Relaxed structures from a DFT study of an adlayer of SiH on Si-terminated C49-TiSi2(021) (axes a < c < b)

They can include metastable forms and reference structures, such as a clean host or a free molecule. Learned potentials proposed many of the starting structures, and made any amorphous part.

A slab (H8Si68Ti30), relaxed in rev-vdW-DF2 with the first 50 atoms held:
106
Lattice="11.7086 0 0 -1.6479 11.592 0 0 0 25" pbc="T T F"
Si 1.822 2.099 6
Si 10.859 4.418 6
Si 8.188 6.736 6
Si 5.517 9.055 6
Si 2.845 11.373 6
Si 8.806 2.053 6.371
Si 6.135 4.371 6.371
Si 3.464 6.689 6.371
Si 0.793 9.008 6.371
Si 9.83 11.326 6.371
Ti 7.108 0.096 7.026
Ti 4.437 2.414 7.026
Ti 1.766 4.732 7.026
Ti -0.906 7.051 7.026
Ti 8.132 9.369 7.026
Ti 11.299 2.226 7.299
Ti 8.627 4.544 7.299
Ti 5.956 6.863 7.299
Ti 3.285 9.181 7.299
Ti 0.614 11.499 7.299
Si 9.6 0.269 7.954
Si 6.929 2.587 7.954
Si 4.258 4.906 7.954
Si 1.586 7.224 7.954
Si -1.085 9.543 7.954
Si 4.876 0.222 8.325
Si 2.205 2.541 8.325
Si -0.466 4.859 8.325
Si 8.571 7.177 8.325
Si 5.9 9.496 8.325
Si 0.732 0.844 9.162
Si 9.77 3.162 9.162
Si 7.098 5.481 9.162
Si 4.427 7.799 9.162
Si 1.756 10.117 9.162
Si 7.717 0.797 9.533
Si 5.045 3.115 9.533
Si 2.374 5.434 9.533
Si -0.297 7.752 9.533
Si 8.74 10.07 9.533
Ti 3.347 1.158 10.188
Ti 0.676 3.477 10.188
Ti 9.713 5.795 10.188
Ti 7.042 8.114 10.188
Ti 4.371 10.432 10.188
Ti 10.209 0.97 10.46
Ti 7.538 3.289 10.46
Ti 4.866 5.607 10.46
Ti 2.195 7.926 10.46
Ti -0.476 10.244 10.46
Si 5.847 1.334 11.123
Si 3.17 3.654 11.114
Si 0.511 5.985 11.133
Si 9.535 8.288 11.132
Si 6.863 10.605 11.139
Si 1.146 1.28 11.474
Si 10.141 3.594 11.482
Si 7.503 5.93 11.485
Si 4.829 8.267 11.482
Si 2.131 10.591 11.481
Si 6.032 4.242 12.313
Si 9.726 11.191 12.336
Si 8.728 1.964 12.444
Si 3.387 6.618 12.411
Si 0.687 8.9 12.356
Si 7.652 8.766 12.704
Si 4.949 11.141 12.692
Si 3.922 1.857 12.789
Si 1.25 4.183 12.761
Si 10.351 6.445 12.768
Ti 3.239 9.183 13.243
Ti 11.369 2.165 13.28
Ti 8.558 4.511 13.342
Ti 5.939 6.839 13.29
Ti 0.567 11.491 13.358
Ti 3.76 4.373 13.522
Ti 6.427 2.066 13.565
Ti 1.155 6.712 13.636
Ti 10.15 8.973 13.578
Ti 7.483 11.332 13.572
Si 2.136 2.486 14.304
Si 10.994 4.541 14.27
Si 4.789 0.106 14.355
Si 8.509 6.999 14.36
Si 6.077 4.64 14.634
Si 1.074 9.313 14.684
Si 6.006 9.541 14.684
Si 9.953 11.488 14.691
Si 3.779 7.165 14.788
Si 9.52 2.105 14.896
Si 7.52 0.664 15.421
Si 8.514 9.649 15.428
Si 7.649 3.264 15.637
Si 2.609 5.291 15.635
Si 6.579 7.448 15.645
Si 3.85 9.767 15.621
Si -0.566 7.938 15.716
Si 0.225 5.702 16.005
H 7.504 0.467 16.909
H 8.594 9.787 16.925
H 7.55 3.425 17.122
H 3.042 5.184 17.072
H 6.509 7.175 17.115
H -0.462 8.487 17.119
H 3.482 9.749 17.073
H 0.004 5.254 17.416

A slab (H8Si68Ti30), relaxed in rev-vdW-DF2 with the first 50 atoms held:
106
Lattice="11.7086 0 0 -1.6479 11.592 0 0 0 25" pbc="T T F"
Si 1.822 2.099 6
Si 10.859 4.418 6
Si 8.188 6.736 6
Si 5.517 9.055 6
Si 2.845 11.373 6
Si 8.806 2.053 6.371
Si 6.135 4.371 6.371
Si 3.464 6.689 6.371
Si 0.793 9.008 6.371
Si 9.83 11.326 6.371
Ti 7.108 0.096 7.026
Ti 4.437 2.414 7.026
Ti 1.766 4.732 7.026
Ti -0.906 7.051 7.026
Ti 8.132 9.369 7.026
Ti 11.299 2.226 7.299
Ti 8.627 4.544 7.299
Ti 5.956 6.863 7.299
Ti 3.285 9.181 7.299
Ti 0.614 11.499 7.299
Si 9.6 0.269 7.954
Si 6.929 2.587 7.954
Si 4.258 4.906 7.954
Si 1.586 7.224 7.954
Si -1.085 9.543 7.954
Si 4.876 0.222 8.325
Si 2.205 2.541 8.325
Si -0.466 4.859 8.325
Si 8.571 7.177 8.325
Si 5.9 9.496 8.325
Si 0.732 0.844 9.162
Si 9.77 3.162 9.162
Si 7.098 5.481 9.162
Si 4.427 7.799 9.162
Si 1.756 10.117 9.162
Si 7.717 0.797 9.533
Si 5.045 3.115 9.533
Si 2.374 5.434 9.533
Si -0.297 7.752 9.533
Si 8.74 10.07 9.533
Ti 3.347 1.158 10.188
Ti 0.676 3.477 10.188
Ti 9.713 5.795 10.188
Ti 7.042 8.114 10.188
Ti 4.371 10.432 10.188
Ti 10.209 0.97 10.46
Ti 7.538 3.289 10.46
Ti 4.866 5.607 10.46
Ti 2.195 7.926 10.46
Ti -0.476 10.244 10.46
Si 3.178 3.654 11.126
Si 0.515 5.995 11.116
Si 9.534 8.293 11.13
Si 6.862 10.609 11.14
Si 5.85 1.333 11.163
Si 1.138 1.304 11.503
Si 10.165 3.591 11.463
Si 7.485 5.941 11.471
Si 4.835 8.278 11.491
Si 2.139 10.585 11.457
Si 0.676 8.889 12.339
Si 8.69 1.957 12.356
Si 6.057 4.252 12.357
Si 3.395 6.627 12.41
Si 9.755 11.195 12.354
Si 1.227 4.198 12.736
Si 7.652 8.766 12.704
Si 3.924 1.865 12.806
Si 10.363 6.455 12.757
Si 4.974 11.136 12.776
Ti 3.2 9.189 13.236
Ti 11.287 2.187 13.327
Ti 8.611 4.534 13.253
Ti 5.944 6.842 13.304
Ti 0.623 11.438 13.304
Ti 3.764 4.383 13.527
Ti 7.502 11.323 13.548
Ti 6.478 2.064 13.613
Ti 1.16 6.712 13.613
Ti 10.143 8.966 13.58
Si 11.02 4.585 14.247
Si 4.803 0.099 14.331
Si 2.116 2.601 14.338
Si 8.501 6.968 14.318
Si 9.003 2.067 14.714
Si 6.027 4.622 14.719
Si 1.045 9.295 14.671
Si 6.03 9.575 14.711
Si 9.852 11.416 14.708
Si 3.755 7.198 14.776
Si 8.431 9.572 15.453
Si 1.714 0.735 15.63
Si 8.07 4.008 15.63
Si 3.873 9.793 15.611
Si 2.654 5.31 15.66
Si 6.635 7.464 15.655
Si -0.581 7.939 15.728
Si 0.259 5.712 16.001
H 8.56 9.822 16.933
H 1.824 0.805 17.123
H 8.132 3.993 17.127
H 3.072 5.267 17.106
H 6.507 7.219 17.127
H -0.44 8.51 17.122
H 3.501 9.686 17.06
H 0.012 5.246 17.402

A slab (H8Si68Ti30), relaxed in rev-vdW-DF2 with the first 50 atoms held:
106
Lattice="11.7086 0 0 -1.6479 11.592 0 0 0 25" pbc="T T F"
Si 1.822 2.099 6
Si 10.859 4.418 6
Si 8.188 6.736 6
Si 5.517 9.055 6
Si 2.845 11.373 6
Si 8.806 2.053 6.371
Si 6.135 4.371 6.371
Si 3.464 6.689 6.371
Si 0.793 9.008 6.371
Si 9.83 11.326 6.371
Ti 7.108 0.096 7.026
Ti 4.437 2.414 7.026
Ti 1.766 4.732 7.026
Ti -0.906 7.051 7.026
Ti 8.132 9.369 7.026
Ti 11.299 2.226 7.299
Ti 8.627 4.544 7.299
Ti 5.956 6.863 7.299
Ti 3.285 9.181 7.299
Ti 0.614 11.499 7.299
Si 9.6 0.269 7.954
Si 6.929 2.587 7.954
Si 4.258 4.906 7.954
Si 1.586 7.224 7.954
Si -1.085 9.543 7.954
Si 4.876 0.222 8.325
Si 2.205 2.541 8.325
Si -0.466 4.859 8.325
Si 8.571 7.177 8.325
Si 5.9 9.496 8.325
Si 0.732 0.844 9.162
Si 9.77 3.162 9.162
Si 7.098 5.481 9.162
Si 4.427 7.799 9.162
Si 1.756 10.117 9.162
Si 7.717 0.797 9.533
Si 5.045 3.115 9.533
Si 2.374 5.434 9.533
Si -0.297 7.752 9.533
Si 8.74 10.07 9.533
Ti 3.347 1.158 10.188
Ti 0.676 3.477 10.188
Ti 9.713 5.795 10.188
Ti 7.042 8.114 10.188
Ti 4.371 10.432 10.188
Ti 10.209 0.97 10.46
Ti 7.538 3.289 10.46
Ti 4.866 5.607 10.46
Ti 2.195 7.926 10.46
Ti -0.476 10.244 10.46
Si 5.852 1.338 11.118
Si 3.169 3.664 11.121
Si 0.51 5.978 11.089
Si 9.533 8.303 11.111
Si 6.867 10.595 11.134
Si 1.138 1.301 11.508
Si 10.169 3.619 11.52
Si 7.502 5.931 11.516
Si 4.806 8.289 11.47
Si 2.155 10.572 11.509
Si 3.383 6.597 12.312
Si 8.712 1.942 12.363
Si 6.08 4.287 12.449
Si 0.692 8.899 12.355
Si 9.746 11.21 12.351
Si 10.318 6.464 12.622
Si 3.923 1.859 12.669
Si 7.676 8.765 12.692
Si 4.926 11.111 12.709
Si 1.244 4.201 12.802
Ti 5.877 6.916 13.257
Ti 11.32 2.202 13.382
Ti 8.617 4.514 13.394
Ti 3.255 9.123 13.375
Ti 0.627 11.465 13.371
Ti 1.126 6.685 13.509
Ti 6.46 2.014 13.6
Ti 3.816 4.398 13.553
Ti 10.153 8.97 13.57
Ti 7.462 11.296 13.555
Si 2.181 2.582 14.294
Si -0.619 4.867 14.306
Si 4.771 0.179 14.403
Si 5.869 9.35 14.421
Si 3.552 6.83 14.642
Si 8.775 6.966 14.582
Si 9.114 2.056 14.729
Si 0.922 9.146 14.733
Si 9.853 11.38 14.693
Si 6.014 5.102 14.916
Si 7.409 0.223 15.438
Si 4.897 2.953 15.406
Si -0.563 7.309 15.42
Si 8.367 9.62 15.418
Si 1.58 0.856 15.656
Si 7.437 3.403 15.657
Si 6.753 7.494 15.669
Si 3.955 9.974 15.7
H 7.613 0.526 16.901
H 4.654 2.786 16.879
H -0.49 7.302 16.919
H 8.498 9.839 16.905
H 1.669 0.999 17.144
H 7.603 3.365 17.143
H 6.354 7.41 17.114
H 3.7 9.762 17.162

A slab (H10Si70Ti30), relaxed in rev-vdW-DF2 with the first 50 atoms held:
110
Lattice="11.7086 0 0 -1.6479 11.592 0 0 0 25" pbc="T T F"
Si 1.822 2.099 6
Si 10.859 4.418 6
Si 8.188 6.736 6
Si 5.517 9.055 6
Si 2.845 11.373 6
Si 8.806 2.053 6.371
Si 6.135 4.371 6.371
Si 3.464 6.689 6.371
Si 0.793 9.008 6.371
Si 9.83 11.326 6.371
Ti 7.108 0.096 7.026
Ti 4.437 2.414 7.026
Ti 1.766 4.732 7.026
Ti -0.906 7.051 7.026
Ti 8.132 9.369 7.026
Ti 11.299 2.226 7.299
Ti 8.627 4.544 7.299
Ti 5.956 6.863 7.299
Ti 3.285 9.181 7.299
Ti 0.614 11.499 7.299
Si 9.6 0.269 7.954
Si 6.929 2.587 7.954
Si 4.258 4.906 7.954
Si 1.586 7.224 7.954
Si -1.085 9.543 7.954
Si 4.876 0.222 8.325
Si 2.205 2.541 8.325
Si -0.466 4.859 8.325
Si 8.571 7.177 8.325
Si 5.9 9.496 8.325
Si 0.732 0.844 9.162
Si 9.77 3.162 9.162
Si 7.098 5.481 9.162
Si 4.427 7.799 9.162
Si 1.756 10.117 9.162
Si 7.717 0.797 9.533
Si 5.045 3.115 9.533
Si 2.374 5.434 9.533
Si -0.297 7.752 9.533
Si 8.74 10.07 9.533
Ti 3.347 1.158 10.188
Ti 0.676 3.477 10.188
Ti 9.713 5.795 10.188
Ti 7.042 8.114 10.188
Ti 4.371 10.432 10.188
Ti 10.209 0.97 10.46
Ti 7.538 3.289 10.46
Ti 4.866 5.607 10.46
Ti 2.195 7.926 10.46
Ti -0.476 10.244 10.46
Si 5.834 1.337 11.131
Si 3.171 3.659 11.124
Si 0.51 5.984 11.133
Si 9.549 8.287 11.128
Si 6.872 10.606 11.129
Si 1.123 1.29 11.477
Si 10.137 3.603 11.486
Si 7.499 5.922 11.492
Si 4.812 8.261 11.467
Si 2.146 10.572 11.477
Si 8.682 1.945 12.369
Si 6.035 4.244 12.366
Si 3.376 6.596 12.377
Si 0.703 8.893 12.362
Si 9.739 11.2 12.356
Si 3.895 1.848 12.685
Si 7.676 8.766 12.699
Si 4.984 11.133 12.661
Si 1.251 4.213 12.75
Si 10.358 6.455 12.768
Ti 11.312 2.18 13.306
Ti 8.563 4.511 13.35
Ti 5.928 6.874 13.266
Ti 3.291 9.2 13.293
Ti 0.584 11.456 13.301
Ti 6.446 2.023 13.605
Ti 3.774 4.373 13.572
Ti 1.163 6.715 13.634
Ti 10.17 8.985 13.582
Ti 7.489 11.338 13.566
Si 11.007 4.574 14.266
Si 2.053 2.47 14.395
Si 8.535 7.011 14.403
Si 4.825 0.18 14.462
Si 5.922 9.439 14.458
Si 9.199 2.134 14.742
Si 6.108 4.844 14.734
Si 3.758 7.109 14.725
Si 1.099 9.334 14.698
Si 10.027 11.502 14.72
Si 7.404 0.308 15.426
Si 4.578 2.752 15.386
Si 8.5 9.705 15.41
Si 2.841 0.645 15.662
Si 7.382 3.199 15.722
Si 2.612 5.296 15.683
Si 6.613 7.514 15.652
Si -0.559 7.977 15.726
Si 3.933 9.884 15.669
Si 0.23 5.73 16.008
H 7.601 0.501 16.909
H 4.703 2.941 16.878
H 8.54 9.802 16.911
H 2.577 0.458 17.125
H 3.044 5.324 17.126
H 6.408 7.241 17.111
H -0.482 8.507 17.139
H 3.71 9.658 17.133
H 7.446 3.237 17.213
H -0.018 5.274 17.412

A slab (H10Si70Ti30), relaxed in rev-vdW-DF2 with the first 50 atoms held:
110
Lattice="11.7086 0 0 -1.6479 11.592 0 0 0 25" pbc="T T F"
Si 1.822 2.099 6
Si 10.859 4.418 6
Si 8.188 6.736 6
Si 5.517 9.055 6
Si 2.845 11.373 6
Si 8.806 2.053 6.371
Si 6.135 4.371 6.371
Si 3.464 6.689 6.371
Si 0.793 9.008 6.371
Si 9.83 11.326 6.371
Ti 7.108 0.096 7.026
Ti 4.437 2.414 7.026
Ti 1.766 4.732 7.026
Ti -0.906 7.051 7.026
Ti 8.132 9.369 7.026
Ti 11.299 2.226 7.299
Ti 8.627 4.544 7.299
Ti 5.956 6.863 7.299
Ti 3.285 9.181 7.299
Ti 0.614 11.499 7.299
Si 9.6 0.269 7.954
Si 6.929 2.587 7.954
Si 4.258 4.906 7.954
Si 1.586 7.224 7.954
Si -1.085 9.543 7.954
Si 4.876 0.222 8.325
Si 2.205 2.541 8.325
Si -0.466 4.859 8.325
Si 8.571 7.177 8.325
Si 5.9 9.496 8.325
Si 0.732 0.844 9.162
Si 9.77 3.162 9.162
Si 7.098 5.481 9.162
Si 4.427 7.799 9.162
Si 1.756 10.117 9.162
Si 7.717 0.797 9.533
Si 5.045 3.115 9.533
Si 2.374 5.434 9.533
Si -0.297 7.752 9.533
Si 8.74 10.07 9.533
Ti 3.347 1.158 10.188
Ti 0.676 3.477 10.188
Ti 9.713 5.795 10.188
Ti 7.042 8.114 10.188
Ti 4.371 10.432 10.188
Ti 10.209 0.97 10.46
Ti 7.538 3.289 10.46
Ti 4.866 5.607 10.46
Ti 2.195 7.926 10.46
Ti -0.476 10.244 10.46
Si 5.855 1.337 11.104
Si 3.166 3.671 11.126
Si 0.516 5.972 11.14
Si 9.546 8.291 11.126
Si 6.86 10.602 11.131
Si 1.137 1.297 11.477
Si 10.13 3.612 11.473
Si 7.499 5.928 11.504
Si 4.808 8.256 11.474
Si 2.148 10.578 11.489
Si 8.687 1.938 12.357
Si 6.043 4.255 12.375
Si 3.371 6.581 12.379
Si 0.703 8.903 12.363
Si 9.743 11.222 12.352
Si 3.96 1.85 12.615
Si 10.365 6.463 12.742
Si 7.681 8.763 12.701
Si 4.935 11.146 12.7
Si 1.279 4.145 12.813
Ti 11.272 2.202 13.245
Ti 5.921 6.886 13.294
Ti 3.293 9.191 13.302
Ti 0.612 11.495 13.318
Ti 8.582 4.502 13.367
Ti 7.499 11.323 13.545
Ti 6.451 2.022 13.585
Ti 3.79 4.348 13.606
Ti 1.142 6.734 13.624
Ti 10.163 8.986 13.571
Si 11.024 4.588 14.252
Si 2.254 2.372 14.408
Si 8.585 7.002 14.437
Si 5.867 9.434 14.419
Si 4.655 0.296 14.488
Si 9.24 2.088 14.731
Si 3.729 7.108 14.718
Si 1.087 9.317 14.697
Si 9.968 11.391 14.717
Si 6.143 4.851 14.763
Si 7.454 0.285 15.423
Si 4.71 2.757 15.387
Si 8.38 9.642 15.407
Si 0.359 1.905 15.654
Si 7.427 3.174 15.712
Si 2.646 5.302 15.728
Si 6.664 7.569 15.667
Si -0.567 7.929 15.703
Si 3.93 10.062 15.665
Si 0.27 5.692 16.019
H 7.735 0.493 16.893
H 4.681 2.765 16.892
H 8.526 9.837 16.895
H 0.053 2.164 17.103
H 6.424 7.313 17.124
H -0.532 8.455 17.116
H 3.684 9.756 17.113
H 7.504 3.222 17.204
H 3.126 5.393 17.157
H -0.059 5.307 17.428

A slab (H10Si70Ti30), relaxed in rev-vdW-DF2 with the first 50 atoms held:
110
Lattice="11.7086 0 0 -1.6479 11.592 0 0 0 25" pbc="T T F"
Si 1.822 2.099 6
Si 10.859 4.418 6
Si 8.188 6.736 6
Si 5.517 9.055 6
Si 2.845 11.373 6
Si 8.806 2.053 6.371
Si 6.135 4.371 6.371
Si 3.464 6.689 6.371
Si 0.793 9.008 6.371
Si 9.83 11.326 6.371
Ti 7.108 0.096 7.026
Ti 4.437 2.414 7.026
Ti 1.766 4.732 7.026
Ti -0.906 7.051 7.026
Ti 8.132 9.369 7.026
Ti 11.299 2.226 7.299
Ti 8.627 4.544 7.299
Ti 5.956 6.863 7.299
Ti 3.285 9.181 7.299
Ti 0.614 11.499 7.299
Si 9.6 0.269 7.954
Si 6.929 2.587 7.954
Si 4.258 4.906 7.954
Si 1.586 7.224 7.954
Si -1.085 9.543 7.954
Si 4.876 0.222 8.325
Si 2.205 2.541 8.325
Si -0.466 4.859 8.325
Si 8.571 7.177 8.325
Si 5.9 9.496 8.325
Si 0.732 0.844 9.162
Si 9.77 3.162 9.162
Si 7.098 5.481 9.162
Si 4.427 7.799 9.162
Si 1.756 10.117 9.162
Si 7.717 0.797 9.533
Si 5.045 3.115 9.533
Si 2.374 5.434 9.533
Si -0.297 7.752 9.533
Si 8.74 10.07 9.533
Ti 3.347 1.158 10.188
Ti 0.676 3.477 10.188
Ti 9.713 5.795 10.188
Ti 7.042 8.114 10.188
Ti 4.371 10.432 10.188
Ti 10.209 0.97 10.46
Ti 7.538 3.289 10.46
Ti 4.866 5.607 10.46
Ti 2.195 7.926 10.46
Ti -0.476 10.244 10.46
Si 5.864 1.321 11.126
Si 3.173 3.66 11.135
Si 0.517 5.982 11.125
Si 9.534 8.298 11.123
Si 6.861 10.596 11.139
Si 1.132 1.296 11.478
Si 10.138 3.602 11.47
Si 7.486 5.929 11.503
Si 4.812 8.27 11.47
Si 2.138 10.58 11.463
Si 8.684 1.928 12.328
Si 9.739 11.201 12.322
Si 6.05 4.279 12.425
Si 3.384 6.585 12.394
Si 0.682 8.902 12.359
Si 3.978 1.839 12.657
Si 10.364 6.466 12.725
Si 7.682 8.762 12.712
Si 1.256 4.206 12.752
Si 4.969 11.115 12.783
Ti 3.221 9.17 13.229
Ti 11.309 2.201 13.321
Ti 5.923 6.932 13.291
Ti 0.631 11.49 13.323
Ti 8.587 4.504 13.359
Ti 7.521 11.308 13.53
Ti 6.473 2.033 13.578
Ti 3.787 4.33 13.618
Ti 1.15 6.715 13.627
Ti 10.151 8.995 13.563
Si 2.163 2.436 14.297
Si 11.013 4.604 14.252
Si 4.795 0.135 14.384
Si 8.629 6.969 14.422
Si 5.979 9.525 14.625
Si 9.087 2.052 14.654
Si 3.708 7.197 14.743
Si 1.069 9.312 14.696
Si 9.973 11.477 14.701
Si 6.107 5.061 14.854
Si 4.972 2.922 15.441
Si 8.441 9.719 15.436
Si 3.873 9.828 15.626
Si 7.486 3.404 15.667
Si 2.639 5.348 15.707
Si 6.756 7.533 15.688
Si -0.615 7.963 15.701
Si 2.112 0.464 15.767
Si 0.244 2.063 15.776
Si 0.253 5.738 16.006
H 4.696 2.797 16.913
H 8.572 9.912 16.924
H 2.722 0.116 17.1
H -0.269 2.569 17.102
H 7.691 3.353 17.148
H 3.081 5.408 17.149
H 6.483 7.298 17.144
H -0.574 8.475 17.121
H 3.542 9.592 17.071
H -0.056 5.346 17.416

A slab (H13Si73Ti30), relaxed in rev-vdW-DF2 with the first 50 atoms held:
116
Lattice="11.7086 0 0 -1.6479 11.592 0 0 0 25" pbc="T T F"
Si 1.822 2.099 6
Si 10.859 4.418 6
Si 8.188 6.736 6
Si 5.517 9.055 6
Si 2.845 11.373 6
Si 8.806 2.053 6.371
Si 6.135 4.371 6.371
Si 3.464 6.689 6.371
Si 0.793 9.008 6.371
Si 9.83 11.326 6.371
Ti 7.108 0.096 7.026
Ti 4.437 2.414 7.026
Ti 1.766 4.732 7.026
Ti -0.906 7.051 7.026
Ti 8.132 9.369 7.026
Ti 11.299 2.226 7.299
Ti 8.627 4.544 7.299
Ti 5.956 6.863 7.299
Ti 3.285 9.181 7.299
Ti 0.614 11.499 7.299
Si 9.6 0.269 7.954
Si 6.929 2.587 7.954
Si 4.258 4.906 7.954
Si 1.586 7.224 7.954
Si -1.085 9.543 7.954
Si 4.876 0.222 8.325
Si 2.205 2.541 8.325
Si -0.466 4.859 8.325
Si 8.571 7.177 8.325
Si 5.9 9.496 8.325
Si 0.732 0.844 9.162
Si 9.77 3.162 9.162
Si 7.098 5.481 9.162
Si 4.427 7.799 9.162
Si 1.756 10.117 9.162
Si 7.717 0.797 9.533
Si 5.045 3.115 9.533
Si 2.374 5.434 9.533
Si -0.297 7.752 9.533
Si 8.74 10.07 9.533
Ti 3.347 1.158 10.188
Ti 0.676 3.477 10.188
Ti 9.713 5.795 10.188
Ti 7.042 8.114 10.188
Ti 4.371 10.432 10.188
Ti 10.209 0.97 10.46
Ti 7.538 3.289 10.46
Ti 4.866 5.607 10.46
Ti 2.195 7.926 10.46
Ti -0.476 10.244 10.46
Si 5.847 1.351 11.129
Si 3.176 3.652 11.118
Si 0.506 5.983 11.148
Si 9.538 8.293 11.113
Si 6.871 10.611 11.108
Si 1.129 1.296 11.467
Si 10.153 3.626 11.496
Si 7.511 5.915 11.495
Si 4.811 8.241 11.471
Si 2.127 10.569 11.475
Si 9.726 11.198 12.296
Si 8.731 1.975 12.437
Si 6.043 4.264 12.378
Si 3.366 6.599 12.429
Si 0.715 8.889 12.416
Si 4.973 11.136 12.636
Si 3.924 1.845 12.68
Si 1.306 4.179 12.714
Si 10.305 6.504 12.707
Si 7.654 8.802 12.66
Ti 11.32 2.212 13.278
Ti 5.976 6.865 13.293
Ti 3.27 9.184 13.273
Ti 0.566 11.507 13.324
Ti 8.617 4.519 13.403
Ti 6.443 2.046 13.605
Ti 3.772 4.336 13.575
Ti 10.144 8.996 13.562
Ti 7.497 11.331 13.55
Ti 1.096 6.665 13.772
Si -0.582 4.719 14.151
Si 4.846 0.153 14.392
Si 2.039 2.47 14.431
Si 8.547 7.081 14.421
Si 5.883 9.519 14.439
Si 9.974 11.474 14.639
Si 6.031 4.749 14.773
Si 3.857 7.157 14.771
Si 1.123 9.431 14.755
Si 9.431 1.895 14.941
Si 7.406 0.391 15.406
Si 4.576 2.656 15.426
Si 8.453 9.669 15.418
Si 2.936 0.648 15.682
Si 7.606 3.249 15.68
Si 2.817 5.293 15.723
Si 6.552 7.639 15.661
Si -0.541 8.068 15.7
Si 3.885 9.861 15.651
Si -0.024 2.561 15.874
Si 9.056 5.268 15.989
Si 0.762 6.21 16.522
H 0.263 1.417 16.838
H 7.536 0.456 16.906
H 4.817 2.923 16.893
H 8.577 9.9 16.902
H 8.068 5.716 17.049
H 2.749 0.366 17.141
Si 11.003 4.492 17.063
H 3.371 5.209 17.125
H 6.328 7.467 17.13
H -0.747 8.556 17.111
H 3.671 9.668 17.12
H 7.438 3.131 17.162
H 1.347 6.948 17.709
H 10.8 4.22 18.533

A slab (H13Si73Ti30), relaxed in rev-vdW-DF2 with the first 50 atoms held:
116
Lattice="11.7086 0 0 -1.6479 11.592 0 0 0 25" pbc="T T F"
Si 1.822 2.099 6
Si 10.859 4.418 6
Si 8.188 6.736 6
Si 5.517 9.055 6
Si 2.845 11.373 6
Si 8.806 2.053 6.371
Si 6.135 4.371 6.371
Si 3.464 6.689 6.371
Si 0.793 9.008 6.371
Si 9.83 11.326 6.371
Ti 7.108 0.096 7.026
Ti 4.437 2.414 7.026
Ti 1.766 4.732 7.026
Ti -0.906 7.051 7.026
Ti 8.132 9.369 7.026
Ti 11.299 2.226 7.299
Ti 8.627 4.544 7.299
Ti 5.956 6.863 7.299
Ti 3.285 9.181 7.299
Ti 0.614 11.499 7.299
Si 9.6 0.269 7.954
Si 6.929 2.587 7.954
Si 4.258 4.906 7.954
Si 1.586 7.224 7.954
Si -1.085 9.543 7.954
Si 4.876 0.222 8.325
Si 2.205 2.541 8.325
Si -0.466 4.859 8.325
Si 8.571 7.177 8.325
Si 5.9 9.496 8.325
Si 0.732 0.844 9.162
Si 9.77 3.162 9.162
Si 7.098 5.481 9.162
Si 4.427 7.799 9.162
Si 1.756 10.117 9.162
Si 7.717 0.797 9.533
Si 5.045 3.115 9.533
Si 2.374 5.434 9.533
Si -0.297 7.752 9.533
Si 8.74 10.07 9.533
Ti 3.347 1.158 10.188
Ti 0.676 3.477 10.188
Ti 9.713 5.795 10.188
Ti 7.042 8.114 10.188
Ti 4.371 10.432 10.188
Ti 10.209 0.97 10.46
Ti 7.538 3.289 10.46
Ti 4.866 5.607 10.46
Ti 2.195 7.926 10.46
Ti -0.476 10.244 10.46
Si 5.844 1.336 11.126
Si 3.165 3.665 11.146
Si 0.509 5.984 11.139
Si 6.879 10.604 11.12
Si 9.55 8.292 11.154
Si 1.107 1.279 11.457
Si 10.126 3.601 11.452
Si 7.47 5.882 11.453
Si 4.808 8.23 11.453
Si 2.131 10.558 11.454
Si 8.665 1.927 12.335
Si 6.014 4.191 12.33
Si 3.358 6.56 12.394
Si 0.666 8.885 12.375
Si 9.738 11.211 12.416
Si 4.983 11.126 12.643
Si 3.978 1.88 12.703
Si 7.672 8.796 12.736
Si 1.251 4.214 12.757
Si 10.353 6.477 12.752
Ti 11.243 2.189 13.245
Ti 3.296 9.192 13.239
Ti 8.58 4.476 13.312
Ti 5.921 6.818 13.251
Ti 0.623 11.505 13.266
Ti 6.47 1.999 13.605
Ti 7.447 11.348 13.591
Ti 3.797 4.339 13.688
Ti 1.124 6.722 13.666
Ti 10.143 8.973 13.714
Si 8.351 6.854 14.19
Si 4.771 0.079 14.265
Si 2.095 2.421 14.309
Si 10.989 4.569 14.275
Si 5.819 9.41 14.355
Si 6.196 4.631 14.65
Si 9.118 2.182 14.713
Si 3.766 7.15 14.71
Si 1.172 9.405 14.67
Si 0.198 0.043 14.787
Si 7.299 0.221 15.474
Si 6.374 7.493 15.648
Si 3.884 9.881 15.632
Si 2.922 0.625 15.674
Si 0.137 2.361 15.659
Si 8.452 10.418 15.74
Si 2.724 5.374 15.821
Si -0.205 7.951 15.812
Si 4.028 2.909 15.947
Si 7.992 3.843 15.995
Si 0.363 5.576 16.039
Si 8.938 8.127 16.012
Si 6.237 2.343 16.485
H 7.813 0.09 16.886
H 6.132 7.002 17.05
H 2.619 0.163 17.069
H -0.312 2.551 17.079
H 8.639 4.685 17.07
H 3.606 9.638 17.085
H 3.211 3.144 17.212
H 3.182 5.7 17.219
H 0.049 8.382 17.232
H 8.534 10.866 17.177
H 9.105 7.589 17.402
H -0.093 5.391 17.454
H 6.311 1.642 17.82
